Relaxed structures from a DFT study of O at the Σ3 (111)[1-10] symmetric tilt grain boundary in bcc Mo

They can include metastable forms and reference structures, such as a clean host or a free molecule. Learned potentials proposed many of the starting structures, and made any amorphous part.

A slab (Mo119O), relaxed in r2SCAN with the first 20 atoms held:
120
Lattice="8.9117 0 0 4.4559 7.7178 0 0 0 39.11" pbc="T T F"
Mo 5.629 3.098 18.113
Mo 10.085 3.098 18.113
Mo 7.857 6.957 18.113
Mo 12.313 6.957 18.113
Mo 1.177 0.522 18.783
Mo 5.633 0.522 18.783
Mo 3.405 4.381 18.783
Mo 7.861 4.381 18.783
Mo 3.335 1.945 20.019
Mo 7.791 1.945 20.019
Mo 5.563 5.804 20.019
Mo 10.019 5.804 20.019
Mo 1.04 0.786 21.205
Mo 5.496 0.786 21.205
Mo 3.268 4.644 21.205
Mo 7.724 4.644 21.205
Mo 5.498 3.351 21.928
Mo 9.954 3.351 21.928
Mo 7.726 7.21 21.928
Mo 12.182 7.21 21.928
Mo 3.404 1.796 6.501
Mo 7.86 1.796 6.501
Mo 5.632 5.656 6.501
Mo 10.088 5.655 6.5
Mo 5.633 3.088 7.221
Mo 10.088 3.088 7.221
Mo 7.861 6.946 7.221
Mo 12.316 6.946 7.221
Mo 1.177 0.513 7.931
Mo 5.633 0.514 7.93
Mo 3.405 4.372 7.93
Mo 7.86 4.372 7.93
Mo 3.405 1.802 8.952
Mo 7.861 1.802 8.952
Mo 5.633 5.661 8.952
Mo 10.089 5.661 8.952
Mo 5.633 3.087 9.84
Mo 10.089 3.087 9.84
Mo 7.861 6.946 9.84
Mo 12.317 6.946 9.84
Mo 1.177 0.517 10.787
Mo 5.633 0.517 10.787
Mo 3.405 4.375 10.787
Mo 7.861 4.375 10.787
Mo 3.405 1.804 11.689
Mo 7.861 1.804 11.689
Mo 5.633 5.663 11.689
Mo 10.089 5.663 11.689
Mo 5.634 3.087 12.614
Mo 10.089 3.087 12.614
Mo 7.862 6.946 12.614
Mo 12.317 6.946 12.614
Mo 1.178 0.515 13.509
Mo 5.634 0.515 13.509
Mo 3.406 4.374 13.509
Mo 7.862 4.374 13.509
Mo 3.406 1.8 14.419
Mo 7.862 1.8 14.419
Mo 5.634 5.659 14.419
Mo 10.09 5.659 14.42
Mo 5.635 3.089 15.319
Mo 10.091 3.088 15.32
Mo 7.863 6.947 15.319
Mo 12.319 6.947 15.319
Mo 1.176 0.524 16.22
Mo 5.632 0.524 16.22
Mo 3.404 4.383 16.22
Mo 7.859 4.383 16.22
Mo 3.407 1.801 17.153
Mo 7.862 1.801 17.153
Mo 5.635 5.66 17.153
Mo 10.091 5.66 17.152
Mo 3.264 2.073 22.865
Mo 7.724 2.072 22.865
Mo 5.494 5.934 22.866
Mo 9.95 5.931 22.868
Mo 1.042 0.783 23.797
Mo 5.498 0.781 23.795
Mo 3.269 4.64 23.795
Mo 7.727 4.64 23.795
Mo 5.494 3.358 24.674
Mo 9.95 3.356 24.689
Mo 7.72 7.219 24.684
Mo 12.18 7.219 24.684
Mo 3.275 2.075 25.588
Mo 7.714 2.075 25.588
Mo 5.495 5.922 25.582
Mo 9.951 5.931 25.582
Mo 1.04 0.78 26.502
Mo 5.495 0.782 26.495
Mo 3.271 4.643 26.496
Mo 7.72 4.643 26.496
Mo 5.496 3.357 27.442
Mo 9.952 3.368 27.4
Mo 7.727 7.21 27.4
Mo 12.176 7.21 27.4
Mo 3.278 2.081 28.324
Mo 7.713 2.08 28.324
Mo 5.496 5.913 28.346
Mo 9.951 5.921 28.336
Mo 1.04 0.817 29.216
Mo 5.496 0.779 29.257
Mo 3.268 4.639 29.278
Mo 7.724 4.639 29.278
Mo 7.719 7.212 30.142
Mo 12.185 7.212 30.142
Mo 9.952 3.358 30.161
Mo 5.496 3.295 30.27
Mo 5.496 6.043 31.036
Mo 3.242 2.024 31.066
Mo 7.75 2.024 31.066
Mo 9.952 5.916 31.11
Mo 5.496 0.699 31.848
Mo 1.04 0.794 31.882
Mo 3.318 4.588 31.869
Mo 7.674 4.588 31.87
O 5.497 4.363 32.154
Mo 9.952 3.401 32.607
Mo 7.723 7.267 32.6
Mo 12.182 7.267 32.6

A slab (Mo119O), relaxed in r2SCAN with the first 20 atoms held:
120
Lattice="8.9117 0 0 4.4559 7.7178 0 0 0 39.11" pbc="T T F"
Mo 5.629 3.098 18.113
Mo 10.085 3.098 18.113
Mo 7.857 6.957 18.113
Mo 12.313 6.957 18.113
Mo 1.177 0.522 18.783
Mo 5.633 0.522 18.783
Mo 3.405 4.381 18.783
Mo 7.861 4.381 18.783
Mo 3.335 1.945 20.019
Mo 7.791 1.945 20.019
Mo 5.563 5.804 20.019
Mo 10.019 5.804 20.019
Mo 1.04 0.786 21.205
Mo 5.496 0.786 21.205
Mo 3.268 4.644 21.205
Mo 7.724 4.644 21.205
Mo 5.498 3.351 21.928
Mo 9.954 3.351 21.928
Mo 7.726 7.21 21.928
Mo 12.182 7.21 21.928
Mo 3.405 1.797 6.501
Mo 7.86 1.797 6.501
Mo 5.633 5.656 6.501
Mo 10.088 5.656 6.501
Mo 5.633 3.088 7.221
Mo 10.089 3.088 7.222
Mo 7.861 6.947 7.222
Mo 12.316 6.947 7.222
Mo 1.177 0.514 7.931
Mo 5.633 0.514 7.931
Mo 3.405 4.373 7.931
Mo 7.861 4.373 7.931
Mo 3.405 1.802 8.952
Mo 7.861 1.802 8.952
Mo 5.633 5.661 8.952
Mo 10.089 5.661 8.952
Mo 5.633 3.088 9.84
Mo 10.089 3.088 9.84
Mo 7.861 6.947 9.84
Mo 12.317 6.947 9.84
Mo 1.177 0.517 10.788
Mo 5.633 0.517 10.788
Mo 3.405 4.376 10.788
Mo 7.861 4.376 10.788
Mo 3.406 1.805 11.69
Mo 7.861 1.805 11.69
Mo 5.633 5.663 11.69
Mo 10.089 5.663 11.69
Mo 5.634 3.088 12.614
Mo 10.09 3.088 12.614
Mo 7.862 6.947 12.614
Mo 12.318 6.947 12.614
Mo 1.178 0.515 13.509
Mo 5.634 0.515 13.509
Mo 3.406 4.374 13.509
Mo 7.862 4.374 13.509
Mo 3.406 1.8 14.42
Mo 7.862 1.8 14.42
Mo 5.635 5.659 14.42
Mo 10.09 5.659 14.42
Mo 5.635 3.089 15.319
Mo 10.091 3.089 15.32
Mo 7.863 6.948 15.32
Mo 12.319 6.948 15.32
Mo 1.175 0.524 16.221
Mo 5.632 0.524 16.22
Mo 3.404 4.383 16.22
Mo 7.859 4.383 16.22
Mo 3.407 1.802 17.153
Mo 7.862 1.802 17.153
Mo 5.635 5.66 17.154
Mo 10.091 5.66 17.153
Mo 3.267 2.074 22.864
Mo 7.721 2.074 22.864
Mo 5.494 5.932 22.864
Mo 9.95 5.932 22.865
Mo 1.042 0.781 23.788
Mo 5.498 0.783 23.796
Mo 3.272 4.64 23.797
Mo 7.724 4.64 23.797
Mo 5.494 3.359 24.687
Mo 9.95 3.354 24.685
Mo 7.718 7.221 24.684
Mo 12.182 7.221 24.684
Mo 3.261 2.068 25.589
Mo 7.728 2.068 25.589
Mo 5.494 5.937 25.589
Mo 9.95 5.93 25.581
Mo 1.039 0.785 26.526
Mo 5.495 0.782 26.497
Mo 3.266 4.645 26.496
Mo 7.725 4.645 26.496
Mo 5.496 3.358 27.398
Mo 9.951 3.377 27.412
Mo 7.741 7.206 27.411
Mo 12.162 7.206 27.411
Mo 3.262 2.07 28.322
Mo 7.728 2.07 28.322
Mo 5.495 5.935 28.323
Mo 9.951 5.932 28.33
Mo 1.04 0.783 29.241
Mo 5.496 0.782 29.27
Mo 3.267 4.644 29.271
Mo 7.724 4.644 29.271
Mo 5.495 3.356 30.123
Mo 9.951 3.36 30.126
Mo 7.724 7.215 30.127
Mo 12.179 7.215 30.127
Mo 3.293 2.085 31.065
Mo 7.698 2.085 31.065
Mo 5.496 5.894 31.063
Mo 9.952 5.927 31.195
Mo 5.495 0.761 31.914
Mo 3.248 4.655 31.916
Mo 7.743 4.655 31.916
Mo 9.952 2.729 32.477
Mo 5.495 3.349 32.546
Mo 7.181 7.527 32.478
Mo 12.724 7.528 32.478
O 1.041 0.782 33.183
